Relaxed surfaces of Mg4V7Tc5O24 (R3)

Miller indices refer to the conventional cell with roughly a = 10.0 Å, c = 14.2 Å. A slab's termination, or an adsorbate's site, needn't be the most stable one. Unless it was free, the lattice is the bulk crystal's, which may come from another functional.

A (10-11) slab (8 Mg, 48 O, 10 Tc and 14 V atoms), relaxed in r2SCAN with the first 32 atoms held:
80
Lattice="7.4629 0 0 -0.8066 7.4192 0 0 0 28.0899" pbc="T T F"
Mg 4.907 2.232 11.411
Tc 1.099 2.442 11.429
Tc 4.348 5.987 11.513
Tc 0.65 6.113 11.55
O 1.658 0.645 12.233
O 6.722 2 12.24
O 5.074 4.237 12.222
O 2.477 5.601 12.249
V 3.448 0.155 12.855
V 3.227 3.879 12.913
V 6.895 3.977 12.877
V 7.173 0.26 12.971
O 3.965 1.996 13.331
O 1.36 3.31 13.261
O 4.588 6.977 13.301
O -0.194 5.818 13.426
O 6.302 3.392 14.664
O 3.605 4.467 14.679
O 2.186 7.095 14.693
O 0.216 0.769 14.773
Mg 0.818 2.66 15.086
Tc 4.481 2.676 15.161
Mg 4.161 6.325 15.153
Tc 0.367 6.442 15.292
O 5.1 0.911 15.923
O 2.605 2.261 15.882
O 0.843 4.622 15.91
O 5.962 5.975 15.978
V 3.149 0.547 16.492
V 6.453 4.151 16.578
Mg 2.671 4.3 16.634
V 6.875 0.507 16.679
O 7.159 2.768 7.286
O 4.431 3.803 7.302
O 2.99 6.438 7.378
O 1.072 0.154 7.508
Mg 1.571 2.027 7.751
Mg 4.805 5.645 7.78
Tc 5.331 2.268 7.892
Tc 1.202 5.89 8.006
O 1.643 3.995 8.37
O 5.811 0.27 8.45
O 3.411 1.636 8.466
O 6.677 5.388 8.465
V -0.312 3.578 8.936
V 3.02 7.287 9.035
V -0.753 7.377 9.123
Mg 3.395 3.65 9.254
O 0.542 1.826 9.62
O 5.41 3.004 9.668
O 3.882 5.53 9.664
O 1.209 6.782 9.755
O 0.225 4.208 10.899
O 4.304 0.353 10.974
O 6.223 6.767 11.028
O 2.947 3.043 11.093
O 4.686 3.581 17.001
O -0.178 2.377 17.078
O 3.151 6.19 17.072
O 0.539 7.338 17.142
O 3.516 1.057 18.372
O 2.129 3.611 18.376
O 6.879 4.889 18.392
O 5.372 7.415 18.443
Mg 4.089 2.942 18.797
Tc 0.265 3.104 18.967
Tc 3.539 6.709 18.975
Tc -0.183 6.784 18.988
O 0.725 1.296 19.746
O 5.83 2.672 19.727
O 4.125 4.909 19.725
O 1.669 6.182 19.712
V 2.617 0.824 20.135
V 2.086 4.217 20.142
V 6.053 4.754 20.179
V 6.153 0.788 20.252
O 2.884 2.63 20.62
O 4.464 0.296 20.796
O 0.36 4.016 20.802
O 6.3 6.51 20.775

A (10-11) slab (8 Mg, 48 O, 10 Tc and 14 V atoms, net moment 2 μB), relaxed in r2SCAN with the first 32 atoms held:
80
Lattice="7.4629 0 0 -0.8066 7.4192 0 0 0 28.0835" pbc="T T F"
Mg 0.818 2.66 11.393
Tc 4.481 2.676 11.468
Mg 4.161 6.325 11.459
Tc 0.367 6.442 11.599
O 5.1 0.911 12.23
O 2.605 2.261 12.189
O 0.843 4.622 12.217
O 5.962 5.975 12.284
V 3.149 0.547 12.798
V 6.453 4.151 12.884
Mg 2.671 4.3 12.94
V 6.875 0.507 12.986
O -0.161 2.386 13.309
O 4.69 3.579 13.297
O 3.158 6.191 13.332
O 0.549 7.36 13.42
O 3.513 1.08 14.672
O 6.862 4.95 14.664
O 6.194 0.057 14.765
O 2.152 3.753 14.784
Mg 4.101 2.956 15.101
Tc 0.292 3.165 15.12
Tc 3.541 6.711 15.203
Tc -0.157 6.836 15.241
O 0.851 1.369 15.924
O 5.915 2.723 15.93
O 4.267 4.961 15.912
O 1.67 6.325 15.939
V 2.641 0.878 16.546
V 2.42 4.602 16.604
V 6.088 4.701 16.568
V 6.366 0.984 16.661
O 3.111 3.12 7.337
O 6.432 6.859 7.333
O 0.374 4.315 7.375
O 4.467 0.457 7.459
Tc 0.837 6.204 7.745
Mg 4.944 2.33 7.761
Tc 1.286 2.63 7.893
Tc 4.652 6.261 7.945
O 6.81 2.065 8.408
O 5.153 4.335 8.399
O 1.777 0.744 8.499
O 2.678 5.684 8.46
V 3.136 3.892 9.065
V 3.506 0.247 9.175
V 7.234 0.249 9.164
V 6.869 4.034 9.19
O 3.95 2.116 9.618
O 1.299 3.429 9.657
O 4.615 7.095 9.697
O -0.232 5.881 9.765
O 6.315 3.404 10.934
O 3.636 4.434 10.895
O 0.238 0.773 11.04
O 2.216 7.096 10.989
O 4.588 0.254 17.017
O 0.553 4.04 16.971
O 3.149 2.725 17.07
O 6.444 6.541 17.143
O 2.082 0.361 18.336
O 5.483 4.11 18.316
O 2.733 5.168 18.433
O 6.93 1.545 18.45
Mg 0.095 3.412 18.831
Mg 3.349 7.029 18.841
Tc 3.672 3.417 18.946
Tc -0.517 7.157 19.067
O 4.213 1.591 19.609
O 1.845 2.854 19.755
O -0.015 5.314 19.785
O 5.084 6.683 19.796
V 2.122 0.965 20.081
V 5.49 4.727 20.141
V 6.082 1.319 20.187
Mg 1.909 5.066 20.373
O 6.279 3.068 20.58
O 3.803 4.375 20.744
O 2.186 7.032 20.715
O 0.461 0.694 20.832

A (0001) slab (12 Mg, 72 O, 15 Tc and 21 V atoms), relaxed in r2SCAN with the first 44 atoms held:
120
Lattice="9.9675 0 0 -4.9837 8.6321 0 0 0 28.5721" pbc="T T F"
Tc 0 0 11.789
V 2.403 1.404 12.032
V 7.55 1.378 12.032
V 4.999 5.849 12.032
Mg 0 5.755 12.1
O 3.426 0.051 13
O 5.834 1.348 13.001
O 3.234 2.906 13.001
O 8.21 2.941 13
O 5.884 4.378 13.001
O 3.316 5.64 13
O 0.782 1.381 13.129
O 0.98 4.319 13.073
O -1.733 5.624 13.073
O -4.179 7.264 13.129
O 0.753 7.321 13.073
O 3.396 8.619 13.129
Tc 4.984 2.877 14.008
Tc -0.056 2.978 14.095
Tc 2.433 7.094 14.095
Tc -2.376 7.192 14.095
V 4.926 0.055 14.33
V 7.457 4.238 14.33
V 2.568 4.339 14.33
V 0 0 14.532
O 4.236 1.507 15.339
O 6.544 2.914 15.339
O 4.171 4.21 15.339
O -0.717 1.561 15.434
O 1.538 3.006 15.373
O -0.861 4.288 15.447
O 1.701 5.742 15.447
O -3.15 5.797 15.373
O -0.84 7.234 15.447
O 3.99 7.231 15.434
O -3.274 8.472 15.434
O 1.612 8.462 15.373
Mg 7.442 1.406 16.292
Mg 2.481 1.484 16.292
Mg 5.029 5.742 16.292
Tc 0 5.755 16.54
V 0.015 2.972 16.783
V -2.418 7.133 16.783
V 2.403 7.159 16.783
Mg 0 0 7.824
V 5.092 0.045 7.784
V 2.477 4.2 7.784
V 7.383 4.387 7.784
O 0.778 4.259 8.211
O -1.684 5.829 8.211
O 0.906 7.176 8.211
O 0.851 1.588 8.3
O 5.817 1.552 8.334
O 3.419 2.819 8.334
O -1.631 2.958 8.273
O 5.715 4.261 8.334
O 3.238 5.741 8.273
O -4.034 7.102 8.3
O -1.607 8.566 8.273
O 3.184 8.575 8.3
Tc 2.466 1.371 9.41
Tc 7.547 1.451 9.41
Tc 0 5.755 9.36
Tc 4.938 5.811 9.41
V -0.06 2.889 9.483
V 2.512 7.135 9.483
V -2.452 7.239 9.483
V 4.984 2.877 9.676
O 6.796 0.018 10.606
O 1.601 2.737 10.606
O -0.747 4.375 10.586
O 1.568 5.798 10.586
O 6.554 5.877 10.606
O -0.822 7.091 10.586
O -0.827 1.48 10.677
O 4.049 1.475 10.684
O 6.665 2.768 10.684
O 4.237 4.388 10.684
O 4.115 7.176 10.677
O -3.289 8.608 10.677
Mg 2.454 4.287 11.562
Mg -2.498 4.364 11.562
Mg 0.044 8.614 11.562
Mg 4.984 2.877 16.849
O 3.235 0.045 17.75
O 8.222 0.036 17.772
O 0.904 1.493 17.772
O 8.312 2.779 17.75
O 3.405 5.808 17.75
O 5.825 7.103 17.772
O 5.937 1.454 17.857
O 3.274 2.764 17.857
O 0.819 4.375 17.876
O 5.74 4.414 17.857
O -1.604 5.735 17.876
O 0.785 7.154 17.876
Tc 0 0 18.818
Tc 4.915 0.089 18.926
Tc 7.433 4.212 18.926
Tc 2.603 4.331 18.926
V 2.519 1.362 19.054
V 7.529 1.501 19.054
V 4.903 5.77 19.054
V 0 5.755 19.254
O 6.554 0.214 20.05
O 1.892 2.849 20.05
O 6.505 5.569 20.05
O 1.583 0.104 20.071
O 9.086 1.319 20.071
O 4.282 7.209 20.071
O -0.951 4.414 20.161
O 1.637 5.602 20.161
O -0.686 7.248 20.161
O 4.086 1.331 20.299
O 6.772 2.873 20.299
O 4.093 4.428 20.299
Mg 0.077 2.871 20.491
Mg -2.536 7.13 20.491
Mg 2.459 7.263 20.491
Tc 4.984 2.877 20.765

A (01-12) slab (8 Mg, 48 O, 10 Tc and 14 V atoms), relaxed in r2SCAN with the first 36 atoms held:
80
Lattice="7.4629 0 0 0 9.9675 0 0 0 25.6929" pbc="T T F"
O 1.36 1.834 10.947
O 5.074 3.226 10.936
O 1.355 6.684 11.039
O 5.1 8.218 10.959
V 3.227 2.473 11.135
V 3.149 7.552 11.071
V 6.895 2.566 11.184
V 6.875 7.386 11.168
Mg 0.818 0.045 11.692
Tc 4.481 0 11.754
Tc 4.348 4.927 11.757
Tc 0.65 4.984 11.875
O 2.605 9.155 11.932
O 6.302 0.85 11.951
O 2.477 4.123 11.965
O 6.194 5.766 12.029
O 3.513 6.522 12.725
O 3.605 1.561 12.757
O 7.302 8.409 12.776
O 7.269 3.396 12.917
O 0.843 0.753 13.699
O 4.588 4.267 13.691
O 4.69 9.219 13.653
V 2.641 4.999 13.834
O 0.851 5.789 13.779
V 6.453 9.91 13.799
Mg 2.671 0 13.946
V 6.366 4.984 13.99
Mg 4.101 7.464 14.402
Mg 4.161 2.458 14.452
Tc 0.367 2.433 14.632
Tc 0.292 7.591 14.57
O 5.962 1.612 14.747
O 2.186 3.316 14.714
O 5.915 6.694 14.787
O 2.152 8.234 14.78
O 0.517 3.392 7.268
O 5.387 4.355 8.092
O 1.596 5.738 8.124
O 1.574 0.665 8.248
O 5.359 9.355 8.173
V 7.218 4.634 8.271
Mg 3.402 4.935 8.513
V 7.047 -0.001 8.636
V 3.29 9.952 8.574
Tc 1.047 2.565 9.009
Mg 4.938 2.659 8.998
Mg 5.043 7.547 9.045
O 2.972 3.163 9.143
O 6.757 6.573 9.063
O 3.034 8.161 9.078
O 6.653 1.744 9.246
Tc 1.156 7.262 9.158
O 3.994 0.947 9.996
O 0.221 4.142 10.068
O 3.975 5.976 10.067
O 0.208 8.931 10.061
O 3.168 5.935 15.53
O 6.908 3.988 15.605
O 6.849 9.128 15.586
O 3.165 0.99 15.656
O 4.322 8.275 16.372
O 4.361 3.267 16.535
O 0.568 6.934 16.479
O 0.617 1.805 16.582
V 6.109 2.268 16.569
V 2.425 7.753 16.706
V 2.498 2.559 16.836
V 6.11 7.596 16.868
Mg 0.188 5.111 17.023
Tc 3.799 5.136 17.151
Tc 3.525 9.906 17.228
Tc 7.211 0.017 17.302
O 1.95 4.24 17.397
O 5.677 5.797 17.435
O 1.628 9.222 17.449
O 5.357 0.758 17.453
O 2.99 6.709 17.995
O 2.829 1.605 18.187
O 6.429 8.411 18.332

A (11-20) slab (12 Mg, 72 O, 15 Tc and 21 V atoms), relaxed in r2SCAN with the first 51 atoms held:
120
Lattice="7.4629 0 0 1.6131 10.9921 0 0 0 28.9465" pbc="T T F"
O 0.75 0.863 11.508
O 3.698 4.684 11.524
O 1.583 6.336 11.5
O 4.47 10.114 11.589
O 6.011 2.68 11.699
O 6.85 8.317 11.67
O 7.247 10.977 12.264
O 3.244 1.836 12.445
O 6.451 5.49 12.418
O 4.179 7.365 12.396
O 1.16 3.557 12.509
O 2.068 9.091 12.541
V 6.86 3.703 13.199
Tc 2.308 7.157 13.201
Mg 5.032 1.596 13.302
Tc 1.369 1.658 13.257
Mg 3.179 3.85 13.257
Tc 6.007 7.275 13.257
V 4.015 9.234 13.272
V 7.753 9.39 13.257
O 5.007 3.603 14.01
O 7.925 7.429 14.039
O 7.011 1.855 14.107
O 5.805 9.179 14.062
O 2.692 5.515 14.237
O 3.498 10.918 14.157
O 2.245 2.661 14.818
O 3.143 8.125 14.796
O 7.351 4.651 14.869
O 5.301 6.439 14.958
O 8.204 10.187 14.967
O 4.489 0.851 15.091
V 2.623 1.039 15.731
Mg 1.689 4.356 15.715
Tc 5.482 4.536 15.69
V 7.244 6.568 15.66
Mg 2.556 9.802 15.738
V 6.418 1.088 15.823
V 3.507 6.471 15.826
Tc 6.364 9.97 15.865
O 0.776 0.84 16.484
O 1.556 6.359 16.491
O 4.504 10.18 16.508
O 3.664 4.618 16.573
O 6.043 2.821 16.654
O 6.818 8.176 16.683
O 6.44 5.481 17.247
O 3.373 1.869 17.38
O 4.051 7.332 17.429
O 7.257 10.986 17.401
O 1.262 3.595 17.524
O 5.696 0.039 7.357
O 6.475 5.294 7.412
O 3.371 1.776 7.487
O 1.216 3.552 7.621
O 3.995 7.4 7.561
O 1.761 8.946 7.606
Tc 5.189 1.688 8.29
V 7.046 3.997 8.26
Mg 5.811 7.003 8.276
Mg 3.979 9.257 8.273
V 7.71 9.583 8.255
Tc 1.598 1.699 8.438
V 3.217 3.627 8.356
Tc 2.274 7.169 8.452
O 5.884 9.134 8.827
O 7.14 1.931 9.044
O 5.078 3.623 9.075
O 7.775 7.294 9.056
O 2.749 5.367 9.166
O 3.502 10.89 9.194
O 2.357 2.72 9.903
O 3.057 8.202 9.895
O 8.205 10.193 9.934
O 4.517 1.013 9.986
O 7.403 4.637 9.984
O 5.31 6.369 10.089
V 6.452 1.081 10.695
V 3.472 6.49 10.713
Tc 6.296 10.048 10.681
V 2.716 0.938 10.775
Mg 1.745 4.37 10.809
V 7.214 6.59 10.791
Mg 2.529 9.884 10.781
Tc 5.556 4.47 10.883
O 1.962 9.034 17.459
Tc 1.485 1.694 18.239
Tc 5.183 1.768 18.249
V 3.165 3.703 18.224
Tc 2.18 7.159 18.227
V 7.698 9.21 18.195
Mg 3.993 9.283 18.175
V 6.942 3.878 18.286
Mg 5.846 7.056 18.267
O 7.087 1.883 19.003
O 5.002 3.74 19.004
O 5.832 9.097 18.958
O 2.657 5.391 19.101
O 7.777 7.296 19.062
O 3.365 10.874 19.074
O 3.013 8.181 19.837
O 4.345 0.854 19.926
O 2.295 2.753 19.857
O 8.09 10.082 19.87
O 7.357 4.658 20.089
O 5.309 6.365 20.122
V 2.351 0.963 20.45
V 3.436 6.482 20.51
V 6.322 1.163 20.588
Mg 2.441 9.865 20.645
Mg 1.753 4.42 20.735
Tc 6.153 9.921 20.671
Tc 5.414 4.4 20.793
V 7.369 6.768 20.794
O 0.609 0.844 21.238
O 5.802 2.625 21.449
O 1.493 6.354 21.392
O 4.421 10.283 21.408
O 3.66 4.814 21.519
O 6.749 8.214 21.523
